Relaxed surfaces of LaY2Pt9 (R-3m)

Miller indices refer to the conventional cell with roughly a = 5.5 Å, c = 26.6 Å. A slab's termination, or an adsorbate's site, needn't be the most stable one. Unless it was free, the lattice is the bulk crystal's, which may come from another functional.

A (0001) slab (1 La, 9 Pt and 2 Y atoms), relaxed in RPBE with the first 6 atoms held:
12
Lattice="5.4785 0 0 -2.7393 4.7445 0 0 0 22.2785" pbc="T T F"
Pt 0 1.547 6.644
Pt -1.399 3.971 6.644
Pt 1.399 3.971 6.644
Y 2.739 1.582 7.886
Pt 0 3.163 8.731
Y 0 0 9.43
Pt 2.739 0.015 10.885
Pt 1.382 2.365 10.885
Pt 4.096 2.365 10.885
Pt 2.739 1.582 13.153
Pt 0 3.163 13.242
La 0 0 13.258

A (0001) slab (1 La, 9 Pt and 2 Y atoms), relaxed in RPBE with the first 6 atoms held:
12
Lattice="5.4785 0 0 -2.7393 4.7445 0 0 0 22.2785" pbc="T T F"
La 0 0 6.52
Pt 0 3.163 6.54
Pt 2.739 1.582 6.615
Pt 2.739 0.023 8.887
Pt 1.389 2.361 8.887
Pt 4.089 2.361 8.887
Y 0 0 10.407
Pt 0 3.163 11.018
Y 2.739 1.582 11.893
Pt 0 1.549 13.118
Pt -1.398 3.97 13.118
Pt 1.398 3.97 13.118

A (0001) slab with C added as an adsorbate (1 C, 3 La, 27 Pt and 6 Y atoms), relaxed in RPBE with the first 18 atoms held:
37
Lattice="0 9.4891 0 -8.2178 4.7445 0 0 0 22.2785" pbc="T T F"
Pt 0 1.547 6.644
Pt -6.878 3.971 6.644
Pt -4.079 3.971 6.644
Pt -1.399 3.971 6.644
Pt -2.739 6.292 6.644
Pt -6.819 8.715 6.644
Pt -4.139 8.715 6.644
Pt -1.34 8.715 6.644
Pt -5.479 11.036 6.644
Y -2.739 1.582 7.886
Y -5.479 6.326 7.886
Y 0 6.326 7.886
Pt -5.479 3.163 8.731
Pt 0 3.163 8.731
Pt -2.739 7.908 8.731
Y 0 0 9.43
Y -2.739 4.745 9.43
Y -5.479 9.489 9.43
Pt -1.412 2.234 10.794
Pt -6.871 6.988 10.848
Pt -4.151 7.01 10.802
Pt -1.374 7.003 10.829
Pt -6.887 11.752 10.814
Pt -4.091 11.801 10.861
Pt -5.508 4.653 11.057
Pt -8.209 9.389 11.063
Pt -2.806 9.384 11.06
Pt -2.81 1.636 13.214
La -2.83 4.698 13.223
Pt -0.03 6.532 13.175
Pt -5.458 6.622 13.157
Pt -5.515 12.162 13.248
La -8.138 14.083 13.195
Pt -2.729 7.435 13.28
Pt -8.096 7.673 13.275
La -5.406 9.416 13.442
C -1.356 2.279 14.202

A (0001) slab with C added as an adsorbate (1 C, 3 La, 27 Pt and 6 Y atoms), relaxed in RPBE with the first 18 atoms held:
37
Lattice="0 9.4891 0 -8.2178 4.7445 0 0 0 22.2785" pbc="T T F"
La 0 0 6.52
Pt -5.479 3.163 6.54
Pt 0 3.163 6.54
La -2.739 4.745 6.52
Pt -2.739 7.908 6.54
La -5.479 9.489 6.52
Pt -2.739 1.582 6.615
Pt -5.479 6.326 6.615
Pt 0 6.326 6.615
Pt -4.089 2.361 8.887
Pt -1.389 2.361 8.887
Pt -5.479 4.767 8.887
Pt 0 4.767 8.887
Pt -6.829 7.105 8.887
Pt -4.129 7.105 8.887
Pt -1.35 7.105 8.887
Pt -2.739 9.512 8.887
Pt -6.868 11.85 8.887
Y -0.001 0 10.396
Y -2.738 4.746 10.403
Y -5.479 9.489 10.396
Pt -5.411 3.202 11.032
Pt -0.064 3.203 11.033
Pt -2.737 7.833 11.033
Y -5.491 6.333 11.892
Y -8.206 11.077 11.894
Y -2.74 11.055 11.893
Pt -0.011 1.538 13.104
Pt -6.881 3.984 13.103
Pt -6.817 8.727 13.111
Pt -4.151 8.711 13.105
Pt -1.328 8.71 13.112
Pt -5.47 11.027 13.104
Pt -4.165 3.921 13.294
Pt -1.316 3.922 13.291
Pt -2.741 6.387 13.291
C -2.74 4.744 14.323

A (0001) slab (3 La, 27 Pt and 6 Y atoms), relaxed in RPBE with the first 18 atoms held:
36
Lattice="0 9.4891 0 -8.2178 4.7445 0 0 0 22.2785" pbc="T T F"
Pt 0 1.547 6.644
Pt -6.878 3.971 6.644
Pt -4.079 3.971 6.644
Pt -1.399 3.971 6.644
Pt -2.739 6.292 6.644
Pt -6.819 8.715 6.644
Pt -4.139 8.715 6.644
Pt -1.34 8.715 6.644
Pt -5.479 11.036 6.644
Y -2.739 1.582 7.886
Y -5.479 6.326 7.886
Y 0 6.326 7.886
Pt -5.479 3.163 8.731
Pt 0 3.163 8.731
Pt -2.739 7.908 8.731
Y 0 0 9.43
Y -2.739 4.745 9.43
Y -5.479 9.489 9.43
Pt -1.386 2.282 10.825
Pt -6.834 7.024 10.827
Pt -4.127 7.031 10.826
Pt -1.352 7.027 10.83
Pt -6.865 11.771 10.83
Pt -4.092 11.774 10.828
Pt -5.48 4.667 11.014
Pt -8.217 9.409 11.018
Pt -2.737 9.411 11.01
Pt -2.745 1.776 13.154
Pt -5.471 6.527 13.156
Pt -0.002 6.508 13.162
Pt -8.216 7.212 13.293
Pt -2.738 7.216 13.29
La -5.49 9.279 13.345
Pt -5.482 11.974 13.288
La -8.209 14.013 13.343
La -2.718 4.526 13.356

A (0001) slab with CH3 added as an adsorbate (1 C, 3 H, 3 La, 27 Pt and 6 Y atoms), relaxed in RPBE with the first 18 atoms held:
40
Lattice="0 9.4891 0 -8.2178 4.7445 0 0 0 22.2785" pbc="T T F"
Pt 0 1.547 6.644
Pt -6.878 3.971 6.644
Pt -4.079 3.971 6.644
Pt -1.399 3.971 6.644
Pt -2.739 6.292 6.644
Pt -6.819 8.715 6.644
Pt -4.139 8.715 6.644
Pt -1.34 8.715 6.644
Pt -5.479 11.036 6.644
Y -2.739 1.582 7.886
Y -5.479 6.326 7.886
Y 0 6.326 7.886
Pt -5.479 3.163 8.731
Pt 0 3.163 8.731
Pt -2.739 7.908 8.731
Y 0 0 9.43
Y -2.739 4.745 9.43
Y -5.479 9.489 9.43
Pt -5.537 4.783 10.831
Pt -4.17 7.153 10.835
Pt -2.719 9.541 10.811
Pt -6.88 11.82 10.811
Pt -4.12 2.425 10.94
Pt -1.417 2.415 10.936
Pt -0.058 4.768 10.933
Pt -1.42 7.101 10.942
Pt -6.87 7.13 10.99
Pt -2.821 10.917 13.144
Pt -8.117 11.214 13.142
La -2.602 4.665 13.228
Pt -5.029 6.068 13.169
La -0.159 0.137 13.252
Pt -5.967 3.49 13.282
Pt -3.265 8.175 13.286
La -5.673 9.56 13.266
Pt -0.037 3.193 13.403
C -8.064 7.818 15.489
H -7.148 7.273 15.772
H -0.701 2.549 15.946
H -8.014 8.817 15.954

A (0001) slab with CH3 added as an adsorbate (1 C, 3 H, 3 La, 27 Pt and 6 Y atoms), relaxed in RPBE with the first 18 atoms held:
40
Lattice="0 9.4891 0 -8.2178 4.7445 0 0 0 22.2785" pbc="T T F"
Pt 0 1.547 6.644
Pt -6.878 3.971 6.644
Pt -4.079 3.971 6.644
Pt -1.399 3.971 6.644
Pt -2.739 6.292 6.644
Pt -6.819 8.715 6.644
Pt -4.139 8.715 6.644
Pt -1.34 8.715 6.644
Pt -5.479 11.036 6.644
Y -2.739 1.582 7.886
Y -5.479 6.326 7.886
Y 0 6.326 7.886
Pt -5.479 3.163 8.731
Pt 0 3.163 8.731
Pt -2.739 7.908 8.731
Y 0 0 9.43
Y -2.739 4.745 9.43
Y -5.479 9.489 9.43
Pt -1.306 2.235 10.876
Pt -4.022 2.496 10.876
Pt -5.479 4.783 10.887
Pt -1.434 6.979 10.876
Pt -6.814 7.097 10.886
Pt -4.143 7.096 10.885
Pt -8.067 9.502 10.876
Pt -2.891 9.502 10.876
Pt -6.935 11.984 10.875
Pt -2.739 1.581 13.11
Pt 0 6.326 13.11
Pt -0.635 3.529 13.269
La -7.992 4.875 13.26
La -2.961 4.875 13.259
Pt -5.478 6.326 13.301
Pt -2.101 8.276 13.268
La -5.476 9.232 13.259
Pt -5.479 11.92 13.268
C -5.465 6.337 15.428
H -5.436 5.318 15.849
H -6.362 6.826 15.847
H -4.592 6.874 15.836
